Relaxed structures: Ibam SiS2(010) on P4/nmm NdOBr(001)

1 cell of SiS2(010) on 2 of NdOBr(001), with [100] along [110]; the film is strained by +3.6% and +2.6% in the plane and −4.0% along its normal. The learned potential PET-MAD placed the film on the substrate, for up to three pairs of terminations. DFT then relaxed up to 6 Å on each side of the interface, with the rest of the substrate held and the rest of the film rigid, and the same atoms of each slab alone.

The interface (12 Br, 12 Nd, 12 O, 16 S and 8 Si atoms), relaxed in r2SCAN+rVV10:
60
Lattice="4.0469 4.0469 0 -4.0469 4.0469 0 0 0 53.76" pbc="T T F"
Br -2.025 4.049 7.301
Br 2.022 4.049 7.301
Nd 0.001 2.024 8.929
Nd 0.001 6.071 8.929
O -2.019 2.025 10.165
O -4.043 4.048 10.166
O 0.004 4.048 10.166
O -2.019 6.071 10.165
Nd -2.022 4.049 11.407
Nd 2.025 4.049 11.407
Br 0 2.023 12.941
Br 0 6.07 12.941
Br -2.023 4.047 15.053
Br 2.023 4.047 15.053
Nd 0 2.023 16.567
Nd 0 6.07 16.567
O 0 0 17.747
O -2.023 2.023 17.747
O 2.023 2.023 17.747
O 0 4.047 17.747
Nd -2.023 4.047 18.927
Nd 2.023 4.047 18.927
Br 0 2.023 20.442
Br 0 6.07 20.442
Br -2.023 4.047 22.553
Br 2.023 4.047 22.553
Nd 0.002 2.025 24.082
Nd 0 6.069 24.082
O 0.001 0 25.257
O -2.022 2.024 25.257
O 2.025 2.024 25.271
O 0.001 4.047 25.271
Nd -2.025 4.045 26.443
Nd 2.027 4.05 26.443
Br -0.04 1.982 28.014
Br 0.045 6.114 28.015
S 1.876 3.89 30.392
S -1.859 4.202 30.394
Si 0.009 4.046 31.451
Si -2.014 6.07 31.451
S 0.195 2.208 32.543
S -0.173 5.887 32.538
S -2.194 3.868 34.942
S 2.214 4.232 34.941
Si -2.016 2.025 36.03
Si -4.037 4.05 36.029
S -0.177 1.842 37.121
S 0.188 6.255 37.116
S 1.853 3.868 39.5
S -1.833 4.232 39.498
Si 0.01 4.05 40.586
Si -2.016 6.072 40.588
S 0.188 2.208 41.673
S -0.176 5.889 41.679
S -2.213 3.852 44.147
S 2.224 4.241 44.141
Si -2.02 2.021 45.252
Si -4.044 4.043 45.252
S -0.206 1.811 46.384
S 0.205 6.27 46.371

The strained slab of Ibam SiS2(010) alone (16 S and 8 Si atoms), relaxed in r2SCAN+rVV10:
24
Lattice="4.0469 4.0469 0 -4.0469 4.0469 0 0 0 30.24" pbc="T T F"
S 1.823 3.843 7.046
S -1.811 4.255 7.054
Si 0.009 4.051 8.175
Si -2.014 6.075 8.176
S 0.206 2.224 9.287
S -0.182 5.883 9.282
S -2.191 3.873 11.752
S 2.217 4.237 11.751
Si -2.013 2.03 12.84
Si -4.034 4.055 12.838
S -0.173 1.847 13.931
S 0.192 6.26 13.926
S 1.856 3.873 16.309
S -1.83 4.237 16.308
Si 0.013 4.055 17.396
Si -2.013 6.077 17.398
S 0.192 2.213 18.483
S -0.173 5.893 18.489
S -2.209 3.857 20.957
S 2.227 4.246 20.951
Si -2.017 2.026 22.062
Si -4.04 4.048 22.062
S -0.203 1.816 23.194
S 0.209 6.275 23.181
